Relaxed structures: amorphous Sb35As20Sn15Se30

A learned potential made each cell by melting and quenching, and DFT then relaxed it at 0 K.

A cell of the glass, with its volume free (As20Sb34Se30Sn15), relaxed in r2SCAN+rVV10:
99
Lattice="14.3047 0 0 0 14.3047 0 0 0 14.3047" pbc="T T T"
Se 0.307 5.103 0.516
Sb 5.744 5.486 0.725
Sb 2.065 7.005 0.668
As 5.416 12.605 0.758
Sb 7.205 0.249 0.908
As 8.495 10.102 0.927
Sb 10.314 12.133 0.878
Se 13.655 13.574 0.905
Sb 9.286 5.25 1.255
Sb 12.185 2.407 1.441
Sn 0.546 11.155 1.356
As 2.572 2.85 1.476
Se 5.926 7.832 2.029
As 3.538 13.576 2.027
Sn 12.438 8.04 2.061
Se 11.586 4.769 2.331
Se 8.069 3.302 2.527
Sb 3.414 5.189 2.476
Sb 6.608 11.074 2.636
Se 9.665 8.917 2.661
Se 12.439 10.693 2.664
Se 0.862 8.196 2.9
Sn 9.97 0.697 3.069
Sb 4.34 1.601 3.138
Sb 0.422 2.723 3.154
Sn 13.977 14.277 3.369
Sn 7.958 7.095 3.555
Sn 3.11 11.416 3.683
As 8.311 12.752 3.845
Sb 0.174 6.221 4.536
As 3.915 7.725 4.539
Se 11.88 13.866 4.816
As 12.233 7.561 4.939
Se 0.964 12.606 4.857
Sb 8.342 4.083 5.021
As 2.538 1.755 5.102
Sb 5.097 5.373 5.277
Sn 12.345 11.057 5.363
Sb 6.937 0.09 5.524
Se 9.301 1.687 5.602
Sn 10.942 5.336 5.596
Se 4.8 12.382 5.615
As 7.94 8.889 5.678
As 2.757 4.094 5.818
Sb 9.214 11.259 5.812
Se 12.69 3.522 6.139
As 2.049 7.481 6.191
Sb 5.377 8.949 6.545
As 0.92 9.639 6.55
Sn 4.005 0.303 6.992
Sn 14.263 14.108 7.35
As 5.599 6.556 7.719
Sb 9.733 8.577 7.717
Se 9.678 6.015 7.875
Sn 3.109 10.772 7.991
Sb 8.121 13.415 8.046
Se 7.289 3.244 8.163
Se 13.875 8.569 8.207
Sb 3.457 3.738 8.341
Sn 13.675 4.934 8.331
Se 12.486 12.337 8.441
Sb 3.071 6.624 8.612
As 6.346 11.418 8.56
Se 2.258 13.336 8.615
Se 1.061 2.793 8.864
Sb 11.584 1.467 9.13
Sb 6.164 1.069 9.281
Sb 7.585 9.252 9.632
Se 11.691 3.915 9.959
Sb 13.526 10.382 10.047
Se 2.239 9.666 10.298
Se 11.673 8.483 10.433
Sb 6.698 4.277 10.489
Sb 13.725 0.175 10.757
Sb 5.737 12.665 10.857
As 9.103 10.944 10.975
Se 0.371 6.017 11.18
Sn 1.966 3.748 11.38
As 7.574 1.954 11.508
Sb 8.99 5.77 11.518
Sn 5.068 7.765 11.67
Sb 11.079 0.521 11.817
Sn 3.536 11.171 11.916
Se 4.025 0.738 12.416
Se 0.195 2.07 12.493
Sb 10.334 9.207 12.551
As 7.314 11.388 12.604
Sb 11.805 3.189 12.906
Se 1.508 12.424 12.89
Sb 12.955 6.023 13.036
Se 7.428 7.269 13.003
Se 3.972 5.69 13.122
As 11.91 11.271 13.102
As 9.185 3.765 13.317
As 8.645 13.361 13.305
Sb 5.832 2.189 13.528
Se 4.358 9.487 13.637
Se 13.616 9.711 13.769
Sb 2.052 0.361 14.169

A cell of the glass, with its volume free (As20Sb36Se30Sn15), relaxed in r2SCAN+rVV10:
101
Lattice="14.3 0 0 0 14.3 0 0 0 14.3" pbc="T T T"
Sb -0.001 0.807 0.14
Se 4.884 12.375 0.297
As 6.443 4.588 0.63
Sb 7.539 12.421 0.847
Sb 1.876 2.822 1.003
Sn 9.44 8.225 0.991
Se 10.43 11.704 1.069
Sb 10.78 3.13 1.228
As 5.052 6.538 1.242
Sn 1.378 7.454 1.268
Sb 12.913 5.112 1.608
Sn 13.177 11.749 1.627
Se 13.424 8.976 1.676
As 12.207 0.928 1.842
Se 1.369 13.521 1.821
Se 3.047 9.481 1.861
Se 7.443 9.633 2.17
Sn 4.537 0.843 2.293
As 5.582 3.367 2.605
Se 8.725 6.026 2.579
Sb 3.529 5.029 2.957
As 0.387 3.713 3.105
Sb 6.607 7.422 3.298
As 6.895 0.045 3.476
Sn 10.295 13.299 3.492
As 13.302 1.834 3.809
Sb 11.466 8.823 3.81
As 11.927 6.134 3.917
Se 9.68 2.968 4.053
Sb 2.888 8.306 4.2
Se 2.855 1.658 4.293
Sb 0.625 14.049 4.278
Se 12.646 12.294 4.408
Sn 7.131 2.449 4.724
Sb 3.974 12.153 4.709
As 14.131 6.639 4.811
Sb 0.836 10.269 4.908
As 5.033 9.678 5.017
Sb 8.388 11.425 5.065
Sn 9.65 5.365 5.296
Se 9.202 8.873 5.534
As 6.173 13.404 5.62
Sb 11.278 1.152 5.861
Sn 3.897 4.928 5.883
As 13.23 8.664 5.883
Se 6.514 5.25 6.138
Sb 0.357 4.518 6.409
Sb 3.138 2.254 6.886
Sb 11.921 3.845 7.033
As 5.636 1.233 7.21
Se 2.934 6.989 7.241
Sb 2.853 12.697 7.303
As 9.067 0.583 7.354
Se 1.333 10.587 7.437
Se 13.107 14.283 7.52
Sb 4.675 8.929 7.586
Se 11.324 11.132 7.635
Sb 7.101 7.316 7.817
Sb 8.93 12.228 7.801
Sn 10.448 8.564 8.059
Sb 9.015 3.699 8.522
As 5.162 12.043 8.538
Sb 6.105 3.794 9.025
Sn 12.25 1.808 9.105
As 4.917 0.113 9.331
Sb 0.328 5.331 9.375
Se 8.257 9.431 9.511
As 9.623 1.338 9.641
Sb 2.722 3.824 9.823
Sn 12.763 11.941 9.879
Se 6.178 6.217 10
Se 10.092 5.383 10.129
Sb 1.876 1.018 10.197
Se 12.952 8.963 10.218
Sb 1.21 8.207 10.272
Se 1.801 11.42 10.52
Sb 4.378 11.587 11.04
Sb 6.913 0.148 11.154
Se 13.777 1.598 11.204
Se 10.317 12.352 11.153
Se 4.626 9.022 11.317
Sb 6.941 3.009 11.635
Sn 13.066 4.597 11.869
Sb 9.351 9.795 11.879
Sn 3.551 5.636 11.985
Sn 9.239 4.884 12.63
Se 2.563 0.318 12.68
As 7.326 11.301 12.671
Se 11.219 2.877 12.814
As 0.944 8.453 12.945
Sb 12.614 9.028 12.971
Se 13.495 11.941 12.998
Se 11.654 6.53 13.092
Se 7.787 7.563 13.141
Sb 1.6 11.095 13.107
As 4.876 3.593 13.262
Sb 5.09 0.5 13.495
Sn 10.768 13.751 13.498
Sb 1.102 4.911 13.567
Sb 5.854 9.33 13.712
Se 8.291 0.49 14.17

A cell of the glass, with its volume free (As20Sb34Se30Sn15), relaxed in r2SCAN+rVV10:
99
Lattice="14.1826 0 0 0 14.1826 0 0 0 14.1826" pbc="T T T"
Sb 12.134 12.623 0.067
Sb 2.996 12.308 0.259
Sb 2.28 8.395 0.418
As 0.44 3.637 0.544
Sb 6.944 4.401 0.548
Se 11.092 8.408 0.566
Sb 1.803 1.318 0.726
Sb 13.155 10.092 1.036
Sb 8.438 0.772 1.32
Sb 12.526 2.243 1.538
Se 10.792 4.931 1.509
As 3.887 4.996 1.883
Se 0.198 6.987 1.907
Sb 9.943 12.564 1.948
Sn 5.259 1.547 2.222
Sb 13.683 13.86 2.215
Se 1.674 11.199 2.306
Se 5.158 13.062 2.329
As 5.451 6.963 2.429
As 7.329 10.197 2.52
Sb 1.46 4.552 2.883
As 5.037 9.419 2.871
As 2.592 1.974 3.183
Sb 7.702 5.559 3.171
As 9.085 2.503 3.317
Se 12.364 10.158 3.551
Sb 11.359 7.751 3.774
Sn 7.363 12.652 3.824
Sn 2.063 8.061 4.075
Sb 12.723 3.309 4.196
Sb 2.595 12.959 4.15
Sb 11.624 13.347 4.154
Sn 8.698 8.895 4.353
Sb 6.989 1.818 4.793
As 5.962 4.33 4.812
As 10.762 1.58 4.903
As 4.675 8.861 5.232
Sb 0.821 1.833 5.399
As 0.421 13.413 5.702
Se 1.647 6.184 5.85
Se 9.593 11.003 5.773
Se 0.978 9.777 5.851
Se 9.749 4.8 6.122
As 6.863 8.172 6.214
Sn 3.393 11.094 6.278
Se 6.082 12.1 6.271
Se 11.948 7.739 6.432
Se 3.733 0.644 6.672
Sb 7.552 3.666 6.981
Sn 9.31 0.282 7.328
Sn 12.168 10.699 7.294
Sb 7.704 10.434 7.528
Sn 2.698 3.184 7.593
Sb 12.726 4.575 7.591
Se 13.05 2.01 7.713
Sb 9.746 6.951 7.684
Sb 4.571 5.838 7.837
Sb 0.986 7.919 7.816
Sn 6.032 0.119 7.969
Sn 2.076 13.147 8.064
Se 11.642 13.315 8.35
Sb 3.784 8.584 8.65
Se 0.855 5.06 8.771
Se 9.525 2.254 9.085
As 7.005 5.719 9.083
Se 10.429 9.812 9.332
Se 14.119 10.424 9.462
Se 4.649 12.756 9.715
Sb 10.939 5.246 9.818
As 8.26 12.976 9.843
Sb 13.773 1.127 10.124
Se 2.092 2.064 10.134
As 5.81 2.156 10.246
Sb 6.777 8.166 10.255
As 3.884 5.328 10.452
Sb 10.706 12.173 10.498
Se 12.797 6.757 10.765
Sn 8.141 1.144 11.131
As 6.102 4.472 11.124
As 4.261 7.649 11.189
Sn 2.175 10.496 11.161
Sn 12.479 9.376 11.345
Sn 0.935 4.539 11.439
Se 12.805 3.031 11.533
Sb 6.681 11.552 11.48
Sb 4.264 0.538 11.814
Se 8.702 7.409 11.838
Se 1.029 8.252 12.328
Se 0.956 12.296 12.754
Se 8.938 11.176 13.029
Se 6.357 13.617 13.061
Sb 10.053 1.642 13.291
Sb 9.555 4.539 13.452
Se 4.221 10.204 13.519
As 3.547 6.08 13.867
Se 4.098 2.348 13.955
Sb 8.511 8.854 14.045
Sn 12.72 6.087 14.106
As 5.897 6.869 14.174

A cell of the glass, with its volume free (As20Sb36Se30Sn15), relaxed in r2SCAN+rVV10:
101
Lattice="14.2942 0 0 0 14.2942 0 0 0 14.2942" pbc="T T T"
Se 7.782 4.192 0.007
Sb 10.288 11.852 0.349
Sn 7.438 6.849 0.621
Sb 3.301 7.411 0.712
Sb 14.179 10.039 0.765
Sn 5.359 3.292 0.942
Sb 10.101 0.892 1.049
Sn 3.712 14.207 1.115
Se 6.861 9.531 1.183
Se 11.486 5.021 1.27
As 1.379 2.777 1.352
Sb 10.809 9.366 1.676
Sb 4.175 9.989 1.888
As 1.344 12.035 1.944
Sn 7.503 0.053 2.089
Sb 9.1 3.434 2.272
Sb 1.299 5.312 2.423
As 13.508 2.22 2.475
Se 5.216 6.107 2.456
Sb 13.228 13.077 2.475
Se 5.48 12.788 2.706
As 8.998 6.68 2.949
As 3.108 2.165 2.962
Se 6.8 2.255 3.358
Sb 0.042 8.772 3.382
Sb 12.938 4.65 3.471
As 8.951 9.017 3.635
Se 9.355 12.972 3.727
As 2.016 10.493 3.759
Sb 12.222 10.733 3.864
Sn 5.007 8.245 3.995
Sb 2.287 14.245 4.319
Sb 2.971 4.323 4.62
Sb 13.789 0.657 4.679
Sb 11.023 7.802 4.903
Se 10.326 2.286 4.976
Sb 7.503 5.753 4.993
Sn 7.233 11.736 5.018
Se 2.925 7.69 5.475
As 6.78 8.154 5.945
Sn 7.835 2.398 6.139
As 0.78 3.737 6.068
Se 3.672 1.065 6.267
Sb 1.893 11.705 6.314
Se 13.126 12.232 6.253
Sn 10.019 13.656 6.371
As 9.73 6.026 6.477
Se 7.217 14.062 6.577
Se 4.473 11.225 6.709
Sn 11.495 3.884 6.845
Se 13.662 7.334 7.03
Se 9.02 11.137 7.154
Sb 5.403 4.459 7.338
Sb 11.048 9.471 7.343
Sb 4.671 7.352 7.484
Sb 1.373 5.8 7.684
Sb 1.762 1.942 7.822
Sn 0.357 9.665 8.01
Se 12.898 0.466 8.329
Sn 4.589 13.322 8.376
Se 9.656 2.705 8.55
Sb 9.397 7.547 8.667
As 3.568 3.526 9.05
Sb 13.092 12.154 8.964
Se 1.968 12.744 9.121
Sn 11.932 5.904 9.515
Se 2.35 8.787 9.488
Sb 6.707 5.66 9.642
As 6.844 1.42 9.925
Se 0.375 4.738 9.868
As 9.866 13.655 10.009
Sb 10.451 11.049 10.093
Se 6.101 11.766 10.171
Sb 12.585 1.97 10.38
Sb 4.341 1.542 10.692
Sb 8.307 3.507 10.697
Se 13.036 8.062 10.796
Sn 2.192 10.982 11.141
Sb 4.183 5.592 11.183
Sb 1.075 6.846 11.433
As 5.612 8.809 11.371
Se 0.688 1.693 11.459
As 8.009 9.521 11.744
As 13.937 12.066 11.679
As 11.369 0.067 11.838
Sb 7.844 14.016 11.766
Se 11.021 4.996 11.988
As 4.801 11.036 12.03
Se 4.023 3.456 12.615
Sb 11.911 10.584 12.578
Se 8.932 7.564 12.686
As 9.674 1.56 12.825
Se 2.814 13.341 12.964
As 5.258 7.154 13.156
Sb 0.369 14.133 13.244
Sn 12.038 7.142 13.381
Se 1.729 9.108 13.362
Sn 12.677 3.521 13.551
Se 0.148 5.613 13.645
Sb 7.555 11.313 13.727
Se 5.938 0.853 14.147

A cell of the glass, with its volume free (As20Sb34Se30Sn15), relaxed in r2SCAN+rVV10:
99
Lattice="14.2831 0 0 0 14.2831 0 0 0 14.2831" pbc="T T T"
As 10.439 5.835 0.165
Sb 0.309 4.557 0.424
Se 10.445 11.793 0.412
Sb 9.271 9.49 0.49
As 6.635 10.175 0.613
Sb 3.185 7.746 0.697
Sb 12.87 6.868 0.757
Sn 7.357 1.881 0.884
Se 3.851 2.407 1.002
Sb 4.344 13.464 1.094
Sb 6.838 6.499 1.209
Sb 4.249 5.039 1.389
Se 9.847 1.104 1.454
Sb 3.314 10.686 1.531
Se 13.558 2.508 1.69
Sb 13.056 10.785 1.845
Sn 8.74 13.039 2.114
Se 1.415 13.887 2.226
As 7.917 4.317 2.302
As 1.083 7.384 2.275
As 10.272 4.823 2.372
Sb 12.762 13.514 2.866
As 7.07 10.473 3.011
Se 6.217 0.953 3.256
Sn 1.59 2.18 3.278
Sb 1.139 9.861 3.387
Sb 7.204 7.838 3.736
Sb 10.981 10.008 3.735
Sn 11.79 2.768 3.791
As 4.737 10.851 3.778
Sn 11.115 6.889 3.869
Se 4.155 5.16 3.963
Sb 4.366 8.103 4.054
Se 10.505 12.743 4.219
Sb 1.392 5.42 4.261
Sb 1.784 12.72 4.546
Sb 8.299 1.632 4.649
Se 7.543 4.161 4.688
Se 12.852 5.111 4.81
As 14.051 1.601 5.262
As 13.649 13.488 5.421
As 3.38 0.379 5.516
Sn 5.697 13.136 5.465
As 12.552 9.731 5.86
Se 9.75 6.79 6.169
Sn 1.274 8.336 6.208
Se 8.543 10.75 6.263
Se 3.929 7.82 6.639
Se 7.086 1.009 6.928
Sn 4.6 2.998 7.01
As 2.054 4.088 7.035
Se 1.669 10.916 7.12
Se 10.804 1.774 7.267
Sb 12.104 7.319 7.268
Sb 9.356 13.783 7.387
As 0.698 2.061 7.459
Sb 10.857 11.001 7.534
Sn 9.347 4.293 7.597
As 2.284 0.117 7.714
Se 5.071 11.708 7.946
Se 5.873 4.868 8.397
Sb 7.287 10.374 8.597
Se 0.633 7.917 8.861
Sn 3.455 9.579 8.866
As 3.88 1.358 9.083
Se 11.561 4.768 9.055
Sb 14.139 10.472 9.116
Se 13.101 13.388 9.312
As 1.749 4.787 9.373
Se 8.706 7.349 9.398
Sn 12.381 1.879 9.511
Sb 10.954 8.83 9.509
Sb 4.071 6.043 9.867
Sb 5.944 13.678 9.919
Sb 8.681 12.575 9.998
Sb 8.404 2.647 10.33
As 1.979 11.35 10.622
Sb 2.042 2.457 10.703
Se 5.566 9.372 11.059
Sn 0.776 13.867 11.081
Se 10.338 1.173 11.21
Sn 10.631 6.018 11.217
Sn 11.741 12.567 11.737
Se 6.603 1.344 11.757
Sb 7.458 7.762 11.755
Se 13.017 10.053 11.965
Sb 4.779 12.004 12.037
Sb 13.533 3.966 12.122
Se 4.842 5.263 12.233
Sb 13.694 6.934 12.228
Se 9.243 9.577 12.2
As 8.717 4.385 12.329
As 2.026 7.812 12.527
Sn 4.287 2.668 12.59
Sb 1.122 10.357 12.931
Se 3.305 14.055 13.051
Se 13.512 13.906 13.173
Sb 10.914 3.351 13.421
As 6.611 12.514 14.061
